Relaxed crystal structures

Cs3(O2)2 (Fdd2), relaxed in r2SCAN:
{"group": "Fdd2", "cell": {"a": 15.338, "b": 19.689, "c": 4.671}, "sites": [["Cs", "8a", 0, 0, 0], ["Cs", "16b", -0.0275, 0.1708, 0.438], ["O", "16b", 0.0942, 0.1836, 0.9533], ["O", "16b", 0.1102, 0.4644, -0.0218]]}
